Relaxed structures: Pt(111) on Hf-ended SrHfO3(010) (orthorhombic perovskite structure)

The metal film is strained to fit the substrate, and the learned potential PET-MAD placed it. DFT then relaxed the substrate's upper half and the film's two nearest planes, with the rest of the film rigid.

The substrate's slab alone (12 Hf, 36 O and 12 Sr atoms), relaxed in r2SCAN+rVV10:
60
Lattice="5.7537 5.781 0 -11.5074 5.781 0 0 0 26.5528" pbc="T T F"
O -0.382 3.041 5.5
O -8.248 5.931 5.5
O -2.494 5.931 5.5
O 3.26 5.931 5.5
O -6.136 8.822 5.5
O -0.382 8.822 5.5
Sr -2.777 2.668 5.641
Sr -5.853 5.559 5.641
Sr -0.099 5.559 5.641
Sr -8.531 8.449 5.641
Sr -2.777 8.449 5.641
Sr -5.853 11.34 5.641
O -4.088 4.096 7.228
O 1.665 4.096 7.228
O -10.296 6.987 7.228
O -4.542 6.987 7.228
O 1.212 6.987 7.228
O -4.088 9.878 7.228
Hf 0.007 2.865 7.483
Hf -8.637 5.756 7.483
Hf -2.884 5.756 7.483
Hf 2.87 5.756 7.483
Hf -5.747 8.646 7.483
Hf 0.007 8.646 7.483
O -1.626 1.633 7.821
O -7.004 4.524 7.821
O -1.251 4.524 7.821
O 4.503 4.524 7.821
O -7.38 7.414 7.821
O -1.626 7.414 7.821
O -5.38 2.885 9.565
O 0.382 2.869 9.568
O 2.501 5.748 9.565
O -9.01 5.77 9.565
O -3.259 5.764 9.568
O -5.373 8.643 9.565
Sr -0.05 0.066 9.707
Sr -2.829 2.954 9.713
Sr 2.929 2.959 9.697
Sr -5.806 5.85 9.697
Sr -0.049 5.852 9.711
Sr -2.826 8.741 9.706
O -1.461 1.484 11.322
O -7.17 4.381 11.318
O -1.414 4.377 11.318
O 4.341 4.374 11.315
O -7.216 7.268 11.314
O -1.462 7.269 11.325
Hf -5.697 2.922 11.498
Hf 0.057 2.913 11.498
Hf -8.688 5.81 11.496
Hf -2.936 5.807 11.499
Hf 2.82 5.799 11.498
Hf -5.696 8.693 11.496
O 1.406 1.433 11.792
O -4.284 4.323 11.792
O 1.472 4.326 11.794
O -4.345 7.214 11.793
O 1.409 7.216 11.752
O -4.284 10.106 11.767

The substrate's slab alone (12 Hf, 36 O and 12 Sr atoms), relaxed in r2SCAN+rVV10:
60
Lattice="5.7537 5.781 0 -11.5074 5.781 0 0 0 26.5528" pbc="T T F"
O -0.382 3.041 5.5
O -8.248 5.931 5.5
O -2.494 5.931 5.5
O 3.26 5.931 5.5
O -6.136 8.822 5.5
O -0.382 8.822 5.5
Sr -2.777 2.668 5.641
Sr -5.853 5.559 5.641
Sr -0.099 5.559 5.641
Sr -8.531 8.449 5.641
Sr -2.777 8.449 5.641
Sr -5.853 11.34 5.641
O -4.088 4.096 7.228
O 1.665 4.096 7.228
O -10.296 6.987 7.228
O -4.542 6.987 7.228
O 1.212 6.987 7.228
O -4.088 9.878 7.228
Hf 0.007 2.865 7.483
Hf -8.637 5.756 7.483
Hf -2.884 5.756 7.483
Hf 2.87 5.756 7.483
Hf -5.747 8.646 7.483
Hf 0.007 8.646 7.483
O -1.626 1.633 7.821
O -7.004 4.524 7.821
O -1.251 4.524 7.821
O 4.503 4.524 7.821
O -7.38 7.414 7.821
O -1.626 7.414 7.821
O -5.369 2.862 9.562
O 0.384 2.862 9.562
O -9.018 5.752 9.561
O -3.264 5.752 9.561
O 2.49 5.752 9.561
O -5.369 8.643 9.562
Sr -0.06 0.102 9.686
Sr -2.82 2.993 9.685
Sr 2.934 2.993 9.685
Sr -5.813 5.883 9.686
Sr -0.06 5.884 9.686
Sr -2.82 8.774 9.685
O -1.487 1.512 11.303
O -7.15 4.402 11.305
O -1.396 4.402 11.305
O 4.358 4.402 11.305
O -7.241 7.293 11.303
O -1.487 7.293 11.303
Hf -5.697 2.924 11.493
Hf 0.057 2.924 11.493
Hf -8.693 5.814 11.493
Hf -2.94 5.814 11.493
Hf 2.814 5.814 11.493
Hf -5.697 8.705 11.493
O 1.364 1.398 11.789
O -4.248 4.29 11.788
O 1.505 4.29 11.788
O -4.39 7.179 11.789
O 1.364 7.179 11.789
O -4.248 10.071 11.788

The strained film alone (60 Pt atoms), relaxed in r2SCAN+rVV10:
60
Lattice="5.7537 5.781 0 -11.5074 5.781 0 0 0 26.5528" pbc="T T F"
Pt -0.494 0.404 14.054
Pt 1.424 2.331 14.054
Pt -1.261 3.101 14.054
Pt -3.947 3.872 14.054
Pt 3.342 4.258 14.054
Pt -6.632 4.643 14.054
Pt 0.656 5.028 14.054
Pt -9.317 5.414 14.054
Pt -2.029 5.799 14.054
Pt -4.714 6.57 14.054
Pt 2.574 6.955 14.054
Pt -7.399 7.341 14.054
Pt -0.111 7.726 14.054
Pt -2.796 8.497 14.054
Pt -5.481 9.268 14.054
Pt -0.129 1.981 16.329
Pt -2.814 2.752 16.329
Pt -5.499 3.522 16.329
Pt 1.789 3.908 16.329
Pt -8.184 4.293 16.329
Pt -0.896 4.679 16.329
Pt -3.581 5.45 16.329
Pt 3.707 5.835 16.329
Pt -6.266 6.22 16.329
Pt 1.022 6.606 16.329
Pt -8.951 6.991 16.329
Pt -1.663 7.377 16.329
Pt -4.348 8.147 16.329
Pt -7.033 8.918 16.329
Pt -5.115 10.845 16.329
Pt -1.665 1.604 18.576
Pt -4.35 2.374 18.576
Pt 0.253 3.531 18.576
Pt -2.432 4.301 18.576
Pt -5.117 5.072 18.576
Pt 2.171 5.458 18.576
Pt -7.802 5.843 18.576
Pt -0.514 6.228 18.576
Pt -10.488 6.614 18.576
Pt -3.199 6.999 18.576
Pt -5.885 7.77 18.576
Pt -8.57 8.541 18.576
Pt -1.281 8.926 18.576
Pt -3.967 9.697 18.576
Pt -6.652 10.468 18.576
Pt -0.514 0.447 20.842
Pt 1.404 2.374 20.842
Pt -1.282 3.145 20.842
Pt -3.967 3.916 20.842
Pt 3.321 4.301 20.842
Pt -6.652 4.687 20.842
Pt 0.636 5.072 20.842
Pt -9.337 5.458 20.842
Pt -2.049 5.843 20.842
Pt -4.734 6.614 20.842
Pt 2.554 6.999 20.842
Pt -7.419 7.385 20.842
Pt -0.131 7.77 20.842
Pt -2.816 8.541 20.842
Pt -5.501 9.312 20.842
